Relaxed point defects in CuGe64 (R-3m)

Each is one defect in a periodic cell, named by the atoms that it adds and removes. Nearby atoms may have rearranged, and its site needn't be the most stable one. Unless it was free, the lattice is the bulk crystal's, which may come from another functional.

One interstitial Be atom (BeCuGe64), relaxed in r2SCAN with the lattice free:
66
Lattice="-8.0542 4.6666 6.6026 -8.0652 -4.6909 -6.5989 -0.0155 -9.3235 6.5768" pbc="T T T"
Ge -8.095 -7.036 -3.676
Ge -10.109 -3.542 -3.667
Ge -6.058 -3.499 -3.703
Ge -8.079 -4.69 -2.874
Ge -14.12 -1.443 -0.463
Ge -8.138 -11.622 -0.378
Ge -10.1 -8.197 -0.405
Ge -6.062 -8.16 -0.412
Ge -12.1 -4.721 -0.397
Ge -8.073 -4.682 -0.4
Ge -4.057 -4.679 -0.411
Ge -10.094 -1.186 -0.399
Ge -6.063 -1.195 -0.382
Ge -2.047 -1.191 -0.405
Ge -10.077 -5.866 0.407
Ge -6.063 -5.841 0.428
Ge -8.084 -2.352 0.431
Ge -4.053 -2.359 0.438
Ge -8.068 -9.299 0.464
Ge -12.066 -2.406 0.452
Cu -15.278 0.253 0.835
Ge -6.062 1.063 2.849
Ge -12.113 -9.371 2.879
Ge -8.09 -9.338 2.925
Ge -4.073 -9.34 2.911
Ge -14.127 -5.852 2.89
Ge -10.065 -5.834 2.869
Ge -6.066 -5.848 2.899
Ge -2.063 -5.838 2.869
Ge -12.112 -2.35 2.915
Ge -8.084 -2.36 2.9
Ge -4.049 -2.361 2.906
Ge -10.094 1.137 2.919
Ge -10.105 -10.527 3.709
Ge -6.086 -10.511 3.746
Ge -12.075 -6.999 3.697
Ge -8.078 -7.005 3.726
Ge -4.056 -7.008 3.719
Ge -14.123 -3.526 3.719
Ge -10.094 -3.517 3.719
Ge -6.068 -3.521 3.725
Ge -2.043 -3.525 3.727
Ge -12.119 -0.017 3.727
Ge -8.083 -0.039 3.724
Ge -4.049 -0.04 3.735
Ge -14.102 -8.307 5.289
Ge -8.077 -7.012 6.191
Ge -4.053 -7.006 6.186
Ge -12.029 -6.928 6.22
Ge -10.074 -3.493 6.185
Ge -6.06 -3.514 6.194
Ge -8.084 -0.053 6.193
Ge -10.078 -8.185 7.032
Ge -6.065 -8.198 6.98
Ge -2.052 -8.194 7.044
Ge -8.079 -4.681 7.009
Ge -4.043 -4.678 7.013
Ge -12.089 -4.605 7.045
Ge -10.107 -1.179 7.009
Ge -6.057 -1.183 7.022
Ge -8.127 2.263 7.054
Be -13.953 -7.394 7.387
Ge -8.1 -4.691 9.476
Ge -6.08 -5.946 10.215
Ge -10.11 -5.853 10.303
Ge -8.101 -2.334 10.304
